Relaxed structures from a DFT study of the etch step *CuF + *F → CuF2(g) (the Cu is an adatom, and takes F from the terrace) on Cu(111) with 4.6 F per nm² on its terrace

They can include metastable forms and reference structures, such as a clean host or a free molecule. Learned potentials proposed many of the starting structures, and made any amorphous part.

A slab (Cu65F5), relaxed in r2SCAN+rVV10 with the first 32 atoms held:
70
Lattice="10.07 0 0 -5.035 8.7209 0 0 0 20" pbc="T T F"
Cu 0 1.454 6
Cu 2.518 1.454 6
Cu 5.035 1.454 6
Cu 7.553 1.454 6
Cu -1.259 3.634 6
Cu 1.259 3.634 6
Cu 3.776 3.634 6
Cu 6.294 3.634 6
Cu -2.517 5.814 6
Cu 0 5.814 6
Cu 2.517 5.814 6
Cu 5.035 5.814 6
Cu -3.776 7.994 6
Cu -1.259 7.994 6
Cu 1.259 7.994 6
Cu 3.776 7.994 6
Cu 1.259 0.727 8.056
Cu 3.776 0.727 8.056
Cu 6.294 0.727 8.056
Cu 8.811 0.727 8.056
Cu 0 2.907 8.056
Cu 2.517 2.907 8.056
Cu 5.035 2.907 8.056
Cu 7.552 2.907 8.056
Cu -1.259 5.087 8.056
Cu 1.259 5.087 8.056
Cu 3.776 5.087 8.056
Cu 6.294 5.087 8.056
Cu -2.518 7.267 8.056
Cu 0 7.267 8.056
Cu 2.518 7.267 8.056
Cu 5.035 7.267 8.056
Cu 5.043 0.018 10.097
Cu 1.262 2.164 10.069
Cu 6.29 2.189 10.104
Cu 2.532 4.347 10.053
Cu -0.029 4.366 10.076
Cu 7.543 4.356 10.102
Cu -3.765 6.547 10.138
Cu -1.258 6.525 10.115
Cu 3.793 6.55 10.065
Cu 1.235 6.57 10.078
Cu -5.024 8.72 10.116
Cu -2.528 8.717 10.118
Cu 2.522 8.716 10.126
Cu -1.257 2.183 10.153
Cu 3.772 2.189 10.174
Cu 5.018 4.36 10.154
Cu 1.225 3.618 11.992
Cu 2.516 5.85 11.983
Cu 7.589 1.472 12.146
Cu 6.263 3.624 12.135
Cu 5.025 5.772 12.136
Cu -1.232 7.964 12.08
Cu 3.744 8.009 12.122
Cu -0.031 1.486 12.153
Cu 2.561 1.462 12.156
Cu 5.002 1.466 12.165
Cu -1.215 3.651 12.202
Cu -2.458 5.835 12.156
Cu 0.059 5.795 12.215
Cu 1.244 7.928 12.193
Cu -3.71 7.964 12.221
Cu 3.734 3.653 12.285
F 4.895 7.179 13.543
F 6.316 0.759 13.557
F 1.267 0.896 13.564
F 7.469 4.367 13.583
Cu 1.666 4.863 13.898
F 3.287 3.925 14.229

A slab (Cu65F5), relaxed in r2SCAN+rVV10 with the first 32 atoms held:
70
Lattice="10.07 0 0 -5.035 8.7209 0 0 0 20" pbc="T T F"
Cu 0 1.454 6
Cu 2.518 1.454 6
Cu 5.035 1.454 6
Cu 7.553 1.454 6
Cu -1.259 3.634 6
Cu 1.259 3.634 6
Cu 3.776 3.634 6
Cu 6.294 3.634 6
Cu -2.517 5.814 6
Cu 0 5.814 6
Cu 2.517 5.814 6
Cu 5.035 5.814 6
Cu -3.776 7.994 6
Cu -1.259 7.994 6
Cu 1.259 7.994 6
Cu 3.776 7.994 6
Cu 1.259 0.727 8.056
Cu 3.776 0.727 8.056
Cu 6.294 0.727 8.056
Cu 8.811 0.727 8.056
Cu 0 2.907 8.056
Cu 2.517 2.907 8.056
Cu 5.035 2.907 8.056
Cu 7.552 2.907 8.056
Cu -1.259 5.087 8.056
Cu 1.259 5.087 8.056
Cu 3.776 5.087 8.056
Cu 6.294 5.087 8.056
Cu -2.518 7.267 8.056
Cu 0 7.267 8.056
Cu 2.518 7.267 8.056
Cu 5.035 7.267 8.056
Cu 1.255 6.549 10.031
Cu 0.009 0.018 10.133
Cu 2.526 0.005 10.132
Cu 7.539 0.004 10.107
Cu 3.777 2.18 10.113
Cu 6.29 2.17 10.133
Cu 8.807 2.173 10.094
Cu 0.001 4.334 10.096
Cu 2.508 4.335 10.106
Cu -2.513 4.363 10.126
Cu 5.036 4.359 10.093
Cu 3.804 6.544 10.061
Cu 6.288 6.545 10.103
Cu -1.286 6.571 10.084
Cu -0.014 8.704 10.142
Cu 1.256 2.196 10.178
Cu -0.025 5.832 11.992
Cu 2.55 5.86 11.99
Cu 3.755 3.641 12.128
Cu 6.309 3.616 12.14
Cu -1.254 3.66 12.148
Cu -2.509 5.766 12.126
Cu 5.01 5.846 12.132
Cu 3.758 7.979 12.119
Cu 0.004 1.445 12.185
Cu 5.096 1.443 12.15
Cu 7.532 1.4 12.161
Cu 2.47 1.498 12.164
Cu 1.287 7.927 12.217
Cu -3.844 8.022 12.157
Cu 1.267 3.695 12.282
Cu -1.201 7.96 12.251
F 3.778 0.919 13.561
F 8.791 2.208 13.579
F 5.039 4.365 13.558
F -2.681 7.165 13.55
Cu 1.269 6.036 13.908
F 1.311 4.161 14.231

A slab (Cu65F5), relaxed in r2SCAN+rVV10 with the first 32 atoms held:
70
Lattice="10.07 0 0 -5.035 8.7209 0 0 0 20" pbc="T T F"
Cu 0 1.454 6
Cu 2.518 1.454 6
Cu 5.035 1.454 6
Cu 7.553 1.454 6
Cu -1.259 3.634 6
Cu 1.259 3.634 6
Cu 3.776 3.634 6
Cu 6.294 3.634 6
Cu -2.517 5.814 6
Cu 0 5.814 6
Cu 2.517 5.814 6
Cu 5.035 5.814 6
Cu -3.776 7.994 6
Cu -1.259 7.994 6
Cu 1.259 7.994 6
Cu 3.776 7.994 6
Cu 1.259 0.727 8.056
Cu 3.776 0.727 8.056
Cu 6.294 0.727 8.056
Cu 8.811 0.727 8.056
Cu 0 2.907 8.056
Cu 2.517 2.907 8.056
Cu 5.035 2.907 8.056
Cu 7.552 2.907 8.056
Cu -1.259 5.087 8.056
Cu 1.259 5.087 8.056
Cu 3.776 5.087 8.056
Cu 6.294 5.087 8.056
Cu -2.518 7.267 8.056
Cu 0 7.267 8.056
Cu 2.518 7.267 8.056
Cu 5.035 7.267 8.056
Cu 1.261 2.162 10.045
Cu -1.266 2.199 10.115
Cu 3.78 2.156 10.076
Cu 6.279 2.172 10.11
Cu -2.518 4.363 10.115
Cu -0.037 4.369 10.086
Cu 2.516 4.384 10.055
Cu 5.062 4.381 10.104
Cu -3.776 6.549 10.123
Cu 3.761 6.527 10.132
Cu -1.258 6.563 10.106
Cu 0.007 8.719 10.099
Cu 2.524 8.717 10.134
Cu 5.024 8.709 10.092
Cu 2.51 0.003 10.152
Cu 1.269 6.528 10.153
Cu 1.214 3.608 11.983
Cu 3.804 3.62 12.01
Cu 7.572 1.4 12.137
Cu 0.029 1.462 12.088
Cu 6.245 3.644 12.143
Cu 0.036 5.827 12.134
Cu -2.555 5.858 12.121
Cu 2.488 1.53 12.217
Cu 4.984 1.484 12.162
Cu -1.226 3.601 12.215
Cu 5.03 5.762 12.158
Cu -1.289 8.026 12.15
Cu 1.288 7.972 12.16
Cu 3.747 8.006 12.157
Cu -3.741 8.062 12.173
Cu 2.509 5.761 12.261
F -1.271 5.265 13.538
F 5.046 7.251 13.541
F 7.384 2.795 13.556
F 0.02 8.712 13.577
Cu 2.481 3.399 13.904
F 2.464 5.281 14.21

A slab (Cu64F3), relaxed in r2SCAN+rVV10 with the first 32 atoms held:
67
Lattice="10.07 0 0 -5.035 8.7209 0 0 0 20" pbc="T T F"
Cu 0 1.454 6
Cu 2.518 1.454 6
Cu 5.035 1.454 6
Cu 7.553 1.454 6
Cu -1.259 3.634 6
Cu 1.259 3.634 6
Cu 3.776 3.634 6
Cu 6.294 3.634 6
Cu -2.517 5.814 6
Cu 0 5.814 6
Cu 2.517 5.814 6
Cu 5.035 5.814 6
Cu -3.776 7.994 6
Cu -1.259 7.994 6
Cu 1.259 7.994 6
Cu 3.776 7.994 6
Cu 1.259 0.727 8.056
Cu 3.776 0.727 8.056
Cu 6.294 0.727 8.056
Cu 8.811 0.727 8.056
Cu 0 2.907 8.056
Cu 2.517 2.907 8.056
Cu 5.035 2.907 8.056
Cu 7.552 2.907 8.056
Cu -1.259 5.087 8.056
Cu 1.259 5.087 8.056
Cu 3.776 5.087 8.056
Cu 6.294 5.087 8.056
Cu -2.518 7.267 8.056
Cu 0 7.267 8.056
Cu 2.518 7.267 8.056
Cu 5.035 7.267 8.056
Cu 5.036 0.004 10.101
Cu 7.555 0.001 10.146
Cu 1.26 2.185 10.072
Cu 3.787 2.177 10.093
Cu 6.284 2.177 10.112
Cu 8.799 2.183 10.095
Cu 7.548 4.349 10.099
Cu -0.02 4.351 10.104
Cu 2.514 4.363 10.07
Cu 5.047 4.374 10.135
Cu 3.778 6.541 10.098
Cu 6.28 6.546 10.105
Cu -1.255 6.557 10.097
Cu 1.258 6.556 10.095
Cu -2.521 8.709 10.132
Cu 5.032 8.712 10.098
Cu 7.572 1.415 12.14
Cu 0.027 1.474 12.074
Cu 2.491 1.487 12.106
Cu 4.987 1.491 12.14
Cu 1.266 3.637 12.121
Cu 3.741 3.638 12.114
Cu -2.498 5.821 12.075
Cu 0.005 5.793 12.107
Cu 2.491 5.787 12.098
Cu -1.208 3.662 12.174
Cu 6.243 3.658 12.161
Cu 5.018 5.766 12.167
Cu 1.275 7.946 12.171
Cu -3.733 8.03 12.173
Cu -1.277 7.968 12.174
Cu 3.745 8.004 12.158
F 7.529 2.88 13.55
F 5.074 0.064 13.582
F 5.043 7.262 13.566

A slab (Cu64F3), relaxed in r2SCAN+rVV10 with the first 32 atoms held:
67
Lattice="10.07 0 0 -5.035 8.7209 0 0 0 20" pbc="T T F"
Cu 0 1.454 6
Cu 2.518 1.454 6
Cu 5.035 1.454 6
Cu 7.553 1.454 6
Cu -1.259 3.634 6
Cu 1.259 3.634 6
Cu 3.776 3.634 6
Cu 6.294 3.634 6
Cu -2.517 5.814 6
Cu 0 5.814 6
Cu 2.517 5.814 6
Cu 5.035 5.814 6
Cu -3.776 7.994 6
Cu -1.259 7.994 6
Cu 1.259 7.994 6
Cu 3.776 7.994 6
Cu 1.259 0.727 8.056
Cu 3.776 0.727 8.056
Cu 6.294 0.727 8.056
Cu 8.811 0.727 8.056
Cu 0 2.907 8.056
Cu 2.517 2.907 8.056
Cu 5.035 2.907 8.056
Cu 7.552 2.907 8.056
Cu -1.259 5.087 8.056
Cu 1.259 5.087 8.056
Cu 3.776 5.087 8.056
Cu 6.294 5.087 8.056
Cu -2.518 7.267 8.056
Cu 0 7.267 8.056
Cu 2.518 7.267 8.056
Cu 5.035 7.267 8.056
Cu 0.012 0.011 10.139
Cu 5.018 0.009 10.139
Cu -1.259 2.186 10.095
Cu 1.244 2.188 10.101
Cu 3.786 2.188 10.102
Cu 6.287 2.185 10.096
Cu 2.515 4.344 10.139
Cu -0.004 4.355 10.096
Cu 5.035 4.357 10.096
Cu -3.773 6.542 10.096
Cu -1.266 6.542 10.096
Cu 1.257 6.542 10.074
Cu 3.773 6.543 10.075
Cu -2.52 8.707 10.101
Cu 2.515 8.72 10.074
Cu 7.55 4.362 10.159
Cu 7.551 1.417 12.078
Cu 2.514 1.454 12.056
Cu 0.03 5.832 12.077
Cu 2.516 5.841 12.124
Cu 5.001 5.833 12.076
Cu 1.279 7.982 12.122
Cu 3.752 7.983 12.125
Cu -0.016 1.407 12.173
Cu 5.046 1.404 12.174
Cu -1.286 3.646 12.159
Cu 6.321 3.648 12.162
Cu 1.293 3.67 12.172
Cu 3.739 3.671 12.169
Cu -2.521 5.781 12.162
Cu -3.829 8.007 12.17
Cu -1.21 8.007 12.174
F 0.009 2.902 13.577
F 5.028 2.901 13.574
F -2.513 7.274 13.574

A slab (Cu64F3), relaxed in r2SCAN+rVV10 with the first 32 atoms held:
67
Lattice="10.07 0 0 -5.035 8.7209 0 0 0 20" pbc="T T F"
Cu 0 1.454 6
Cu 2.518 1.454 6
Cu 5.035 1.454 6
Cu 7.553 1.454 6
Cu -1.259 3.634 6
Cu 1.259 3.634 6
Cu 3.776 3.634 6
Cu 6.294 3.634 6
Cu -2.517 5.814 6
Cu 0 5.814 6
Cu 2.517 5.814 6
Cu 5.035 5.814 6
Cu -3.776 7.994 6
Cu -1.259 7.994 6
Cu 1.259 7.994 6
Cu 3.776 7.994 6
Cu 1.259 0.727 8.056
Cu 3.776 0.727 8.056
Cu 6.294 0.727 8.056
Cu 8.811 0.727 8.056
Cu 0 2.907 8.056
Cu 2.517 2.907 8.056
Cu 5.035 2.907 8.056
Cu 7.552 2.907 8.056
Cu -1.259 5.087 8.056
Cu 1.259 5.087 8.056
Cu 3.776 5.087 8.056
Cu 6.294 5.087 8.056
Cu -2.518 7.267 8.056
Cu 0 7.267 8.056
Cu 2.518 7.267 8.056
Cu 5.035 7.267 8.056
Cu 5.036 0.006 10.094
Cu 1.26 2.204 10.1
Cu 3.791 2.167 10.102
Cu 6.287 2.17 10.103
Cu 8.791 2.172 10.106
Cu 0.009 4.364 10.104
Cu 2.509 4.363 10.095
Cu 5.032 4.382 10.106
Cu 7.55 4.362 10.079
Cu -1.244 6.533 10.104
Cu 3.767 6.537 10.125
Cu 1.255 6.55 10.125
Cu 6.283 6.55 10.103
Cu -2.542 8.713 10.1
Cu 2.523 8.717 10.125
Cu 5.034 8.718 10.096
Cu 0.006 1.478 12.097
Cu 2.513 1.454 12.115
Cu -1.279 3.635 12.104
Cu 3.789 3.615 12.096
Cu 6.3 3.65 12.101
Cu -2.511 5.798 12.101
Cu 2.551 5.815 12.134
Cu -1.288 7.991 12.094
Cu 1.235 7.966 12.134
Cu 3.755 8.027 12.133
Cu 4.979 1.48 12.175
Cu 7.599 1.5 12.174
Cu 1.26 3.578 12.173
Cu 5.051 5.748 12.174
Cu -0.068 5.835 12.173
Cu -3.732 8.024 12.174
F 6.291 0.71 13.555
F 1.27 5.108 13.552
F 5.009 7.27 13.554

A slab (Cu64F3), relaxed in r2SCAN+rVV10 with the first 32 atoms held:
67
Lattice="10.07 0 0 -5.035 8.7209 0 0 0 20" pbc="T T F"
Cu 0 1.454 6
Cu 2.518 1.454 6
Cu 5.035 1.454 6
Cu 7.553 1.454 6
Cu -1.259 3.634 6
Cu 1.259 3.634 6
Cu 3.776 3.634 6
Cu 6.294 3.634 6
Cu -2.517 5.814 6
Cu 0 5.814 6
Cu 2.517 5.814 6
Cu 5.035 5.814 6
Cu -3.776 7.994 6
Cu -1.259 7.994 6
Cu 1.259 7.994 6
Cu 3.776 7.994 6
Cu 1.259 0.727 8.056
Cu 3.776 0.727 8.056
Cu 6.294 0.727 8.056
Cu 8.811 0.727 8.056
Cu 0 2.907 8.056
Cu 2.517 2.907 8.056
Cu 5.035 2.907 8.056
Cu 7.552 2.907 8.056
Cu -1.259 5.087 8.056
Cu 1.259 5.087 8.056
Cu 3.776 5.087 8.056
Cu 6.294 5.087 8.056
Cu -2.518 7.267 8.056
Cu 0 7.267 8.056
Cu 2.518 7.267 8.056
Cu 5.035 7.267 8.056
Cu 5.033 0.01 10.112
Cu 1.255 2.182 10.07
Cu 3.785 2.172 10.093
Cu 6.29 2.177 10.101
Cu 8.797 2.173 10.095
Cu 7.54 4.349 10.098
Cu -0.002 4.382 10.104
Cu 2.514 4.358 10.072
Cu 5.043 4.37 10.132
Cu 3.783 6.547 10.098
Cu 6.282 6.55 10.105
Cu -1.252 6.55 10.099
Cu 1.25 6.55 10.095
Cu -5.034 8.719 10.098
Cu -2.524 8.704 10.134
Cu 2.517 8.718 10.146
Cu 0.01 1.49 12.098
Cu 2.496 1.482 12.114
Cu 4.978 1.476 12.14
Cu -1.238 3.64 12.107
Cu 1.26 3.626 12.121
Cu 3.734 3.64 12.106
Cu -2.514 5.794 12.075
Cu 2.514 5.781 12.074
Cu 1.303 7.997 12.14
Cu 7.602 1.464 12.17
Cu 6.308 3.663 12.175
Cu 0.001 5.756 12.174
Cu 5.026 5.758 12.173
Cu -3.744 8.032 12.167
Cu -1.305 8.026 12.161
Cu 3.752 8.016 12.158
F 0.012 7.301 13.55
F 6.257 2.117 13.582
F 5.043 7.263 13.566

A slab (Cu65F5), relaxed in r2SCAN+rVV10 with the first 32 atoms held:
70
Lattice="10.07 0 0 -5.035 8.7209 0 0 0 20" pbc="T T F"
Cu 0 1.454 6
Cu 2.518 1.454 6
Cu 5.035 1.454 6
Cu 7.553 1.454 6
Cu -1.259 3.634 6
Cu 1.259 3.634 6
Cu 3.776 3.634 6
Cu 6.294 3.634 6
Cu -2.517 5.814 6
Cu 0 5.814 6
Cu 2.517 5.814 6
Cu 5.035 5.814 6
Cu -3.776 7.994 6
Cu -1.259 7.994 6
Cu 1.259 7.994 6
Cu 3.776 7.994 6
Cu 1.259 0.727 8.056
Cu 3.776 0.727 8.056
Cu 6.294 0.727 8.056
Cu 8.811 0.727 8.056
Cu 0 2.907 8.056
Cu 2.517 2.907 8.056
Cu 5.035 2.907 8.056
Cu 7.552 2.907 8.056
Cu -1.259 5.087 8.056
Cu 1.259 5.087 8.056
Cu 3.776 5.087 8.056
Cu 6.294 5.087 8.056
Cu -2.518 7.267 8.056
Cu 0 7.267 8.056
Cu 2.518 7.267 8.056
Cu 5.035 7.267 8.056
Cu 1.273 2.17 10.083
Cu 3.759 2.169 10.083
Cu 6.297 2.182 10.09
Cu 8.806 2.182 10.09
Cu -0.023 4.373 10.118
Cu 2.516 4.378 10.074
Cu 5.057 4.375 10.119
Cu 7.551 4.351 10.093
Cu 1.271 6.533 10.13
Cu 3.764 6.534 10.13
Cu -1.25 6.555 10.092
Cu 6.283 6.554 10.092
Cu 0.004 8.71 10.092
Cu 5.028 8.71 10.092
Cu 2.517 0.005 10.174
Cu 7.552 0 10.158
Cu -2.518 5.815 12.047
Cu 0.009 1.462 12.064
Cu 5.023 1.462 12.063
Cu 1.239 3.623 12.053
Cu 3.794 3.623 12.054
Cu 7.552 1.426 12.161
Cu 2.516 1.481 12.247
Cu -1.223 3.644 12.163
Cu 6.257 3.644 12.162
Cu -0.016 5.764 12.161
Cu 2.517 5.783 12.194
Cu 5.051 5.766 12.163
Cu -3.747 8.017 12.165
Cu -1.289 8.018 12.165
Cu 1.284 8.022 12.167
Cu 3.748 8.021 12.165
F 7.548 2.917 13.578
F -0.002 7.257 13.557
F 5.036 7.261 13.557
Cu 2.517 3.634 14.16
F 2.525 5.439 14.188
F 2.517 1.834 14.27

A slab (Cu65F5), relaxed in r2SCAN+rVV10 with the first 32 atoms held:
70
Lattice="10.07 0 0 -5.035 8.7209 0 0 0 20" pbc="T T F"
Cu 0 1.454 6
Cu 2.518 1.454 6
Cu 5.035 1.454 6
Cu 7.553 1.454 6
Cu -1.259 3.634 6
Cu 1.259 3.634 6
Cu 3.776 3.634 6
Cu 6.294 3.634 6
Cu -2.517 5.814 6
Cu 0 5.814 6
Cu 2.517 5.814 6
Cu 5.035 5.814 6
Cu -3.776 7.994 6
Cu -1.259 7.994 6
Cu 1.259 7.994 6
Cu 3.776 7.994 6
Cu 1.259 0.727 8.056
Cu 3.776 0.727 8.056
Cu 6.294 0.727 8.056
Cu 8.811 0.727 8.056
Cu 0 2.907 8.056
Cu 2.517 2.907 8.056
Cu 5.035 2.907 8.056
Cu 7.552 2.907 8.056
Cu -1.259 5.087 8.056
Cu 1.259 5.087 8.056
Cu 3.776 5.087 8.056
Cu 6.294 5.087 8.056
Cu -2.518 7.267 8.056
Cu 0 7.267 8.056
Cu 2.518 7.267 8.056
Cu 5.035 7.267 8.056
Cu 2.494 0.015 10.135
Cu 5.046 0.002 10.093
Cu 1.272 2.171 10.08
Cu 3.778 2.156 10.117
Cu 6.289 2.169 10.091
Cu 8.792 2.192 10.125
Cu -2.511 4.368 10.093
Cu -0.008 4.368 10.086
Cu 2.515 4.376 10.073
Cu 5.036 4.384 10.089
Cu -3.77 6.542 10.126
Cu -1.258 6.542 10.092
Cu 3.764 6.535 10.13
Cu 2.527 8.715 10.121
Cu 5.026 8.71 10.091
Cu 1.26 6.54 10.163
Cu 1.248 3.619 12.035
Cu 0.004 1.468 12.08
Cu 3.8 3.636 12.059
Cu 6.283 3.636 12.064
Cu -2.54 5.831 12.139
Cu -1.267 8.008 12.07
Cu 3.751 8.018 12.137
Cu 2.51 1.47 12.241
Cu 5.003 1.48 12.161
Cu 7.593 1.484 12.162
Cu -1.253 3.591 12.165
Cu 5.043 5.749 12.168
Cu 0.016 5.834 12.156
Cu 2.508 5.785 12.211
Cu -3.736 8.03 12.166
Cu 1.247 7.959 12.163
F 5.015 7.271 13.538
F 6.29 0.731 13.562
F -1.272 5.095 13.569
Cu 2.495 3.632 14.159
F 2.471 5.435 14.216
F 2.535 1.833 14.262

A slab (Cu65F5), relaxed in r2SCAN+rVV10 with the first 32 atoms held:
70
Lattice="10.07 0 0 -5.035 8.7209 0 0 0 20" pbc="T T F"
Cu 0 1.454 6
Cu 2.518 1.454 6
Cu 5.035 1.454 6
Cu 7.553 1.454 6
Cu -1.259 3.634 6
Cu 1.259 3.634 6
Cu 3.776 3.634 6
Cu 6.294 3.634 6
Cu -2.517 5.814 6
Cu 0 5.814 6
Cu 2.517 5.814 6
Cu 5.035 5.814 6
Cu -3.776 7.994 6
Cu -1.259 7.994 6
Cu 1.259 7.994 6
Cu 3.776 7.994 6
Cu 1.259 0.727 8.056
Cu 3.776 0.727 8.056
Cu 6.294 0.727 8.056
Cu 8.811 0.727 8.056
Cu 0 2.907 8.056
Cu 2.517 2.907 8.056
Cu 5.035 2.907 8.056
Cu 7.552 2.907 8.056
Cu -1.259 5.087 8.056
Cu 1.259 5.087 8.056
Cu 3.776 5.087 8.056
Cu 6.294 5.087 8.056
Cu -2.518 7.267 8.056
Cu 0 7.267 8.056
Cu 2.518 7.267 8.056
Cu 5.035 7.267 8.056
Cu 0.001 0.007 10.096
Cu 2.505 0.005 10.089
Cu 5.041 0.007 10.09
Cu 7.545 0.01 10.093
Cu 1.254 2.172 10.082
Cu 3.773 2.178 10.143
Cu 6.293 2.189 10.11
Cu 7.56 4.343 10.122
Cu -0.013 4.355 10.068
Cu 2.533 4.37 10.101
Cu 5.04 4.358 10.095
Cu -1.263 6.54 10.059
Cu 3.77 6.518 10.127
Cu 6.273 6.55 10.123
Cu 1.277 6.553 10.118
Cu -1.253 2.181 10.165
Cu 1.26 3.634 12.029
Cu 4.988 1.453 12.14
Cu 6.33 3.645 12.133
Cu -2.499 5.837 12.092
Cu -0.034 5.835 12.059
Cu -1.269 7.971 12.065
Cu 3.77 7.983 12.07
Cu -0.031 1.465 12.158
Cu 2.54 1.468 12.151
Cu 7.586 1.469 12.156
Cu 3.74 3.627 12.16
Cu -1.246 3.661 12.228
Cu 2.492 5.821 12.221
Cu 5.03 5.845 12.176
Cu -3.774 7.944 12.17
Cu 1.245 7.959 12.157
F 1.245 0.736 13.568
F 6.276 0.755 13.554
F 5.063 4.315 13.568
F -0.891 3.768 14.242
Cu 0.645 4.709 14.157
F 2.185 5.644 14.227
